Relaxed crystal structures

CdAlAsSe (R3m), relaxed in r2SCAN+rVV10:
{"group": "R3m", "cell": {"a": 4.233, "c": 20.211}, "sites": [["Cd", "3a", 0, 0, 0], ["Al", "3a", 0, 0, 0.5206], ["Se", "3a", 0, 0, 0.141], ["As", "3a", 0, 0, 0.6358]]}

Cs3Y3HgCd2Se9 (Cmcm), relaxed in r2SCAN+rVV10:
{"group": "Cmcm", "cell": {"a": 12.733, "b": 15.826, "c": 11.075}, "sites": [["Cs", "4c", 0, 0.2555, 0.25], ["Cs", "8g", 0.3324, 0.2577, 0.25], ["Y", "4a", 0, 0, 0], ["Y", "8e", 0.334, 0, 0], ["Hg", "4c", 0, 0.5526, 0.25], ["Cd", "8g", 0.3325, 0.5418, 0.25], ["Se", "4c", 0, 0.9403, 0.25], ["Se", "8g", 0.3347, 0.9408, 0.25], ["Se", "8f", 0, 0.3772, 0.5392], ["Se", "16h", 0.333, 0.3792, 0.5447]]}

CdGaAl3Sb4Se (R3m), relaxed in r2SCAN+rVV10:
{"group": "R3m", "cell": {"a": 4.339, "c": 53.197}, "sites": [["Cd", "3a", 0, 0, 0], ["Al", "3a", 0, 0, 0.198], ["Ga", "3a", 0, 0, 0.398], ["Al", "3a", 0, 0, 0.5983], ["Al", "3a", 0, 0, 0.7976], ["Sb", "3a", 0, 0, 0.1476], ["Sb", "3a", 0, 0, 0.5479], ["Sb", "3a", 0, 0, 0.7474], ["Sb", "3a", 0, 0, 0.9481], ["Se", "3a", 0, 0, 0.3522]]}
